Relaxed surfaces of TiLi5N3 (Imm2)

Miller indices refer to the conventional cell with roughly a = 3.4 Å, b = 10.3 Å, c = 4.8 Å. A slab's termination, or an adsorbate's site, needn't be the most stable one. Unless it was free, the lattice is the bulk crystal's, which may come from another functional.

A (010) slab (15 Li, 9 N and 3 Ti atoms), relaxed in r2SCAN:
27
Lattice="3.3884 0 0 0 4.8935 0 0 0 28.7732" pbc="T T F"
Li 0 1.32 7.276
N 1.694 2.299 7.808
Li 0 3.459 7.793
N 0 0.057 9.234
Ti 1.694 1.159 9.267
Li 1.694 3.603 9.342
N 1.694 2.208 10.844
Li 0 3.406 10.926
Li 0 1.02 11.207
Li 1.694 3.485 12.464
Li 1.694 1.001 12.77
N 0 4.65 12.842
Li 0 1.118 14.387
N 1.694 2.477 14.387
Ti 0 3.578 14.387
N 0 4.65 15.931
Li 1.694 1.001 16.003
Li 1.694 3.485 16.309
Li 0 1.02 17.567
Li 0 3.406 17.847
N 1.694 2.208 17.93
Li 1.694 3.603 19.432
N 0 0.057 19.539
Ti 1.694 1.159 19.506
N 1.694 2.299 20.965
Li 0 3.459 20.98
Li 0 1.32 21.497

A (101) slab (20 Li, 12 N and 4 Ti atoms), relaxed in r2SCAN with the first 18 atoms held:
36
Lattice="5.9079 0 0 -2.9097 5.1418 0 0 0 24.5261" pbc="T T F"
Li 4.055 0.011 10.136
Li -1.988 3.535 10.136
Ti 0.974 1.67 10.218
N 1.86 0.131 10.83
N -0.802 1.683 10.83
N 1.917 3.288 10.982
Li 3.171 1.601 11.554
Li -0.168 3.549 11.554
Li 2.964 5.082 11.605
Li 1.894 0.06 12.922
Li -0.881 1.678 12.922
Ti 1.946 3.337 13.004
N 2.832 1.797 13.615
N 0.17 3.35 13.615
N 2.889 4.954 13.768
Li 3.713 0.073 14.339
Li -1.765 3.268 14.339
Li 0.937 1.607 14.39
Li 2.973 1.737 7.306
Li 0.048 3.443 7.306
Ti 0.036 0.061 7.411
N 4.169 0.023 7.968
N -2.033 3.64 7.968
N 0.939 1.61 8.175
Li 4.755 1.88 8.788
Li 1.989 3.411 8.752
Li -0.705 5.064 8.788
Li 2.874 1.73 15.728
Li 0.091 3.353 15.728
Ti 2.918 5.004 15.849
N 0.846 1.451 16.417
N 3.843 3.46 16.442
N 1.119 5.049 16.442
Li 4.788 1.805 17.173
Li -0.787 5.056 17.173
Li 1.83 3.139 17.279
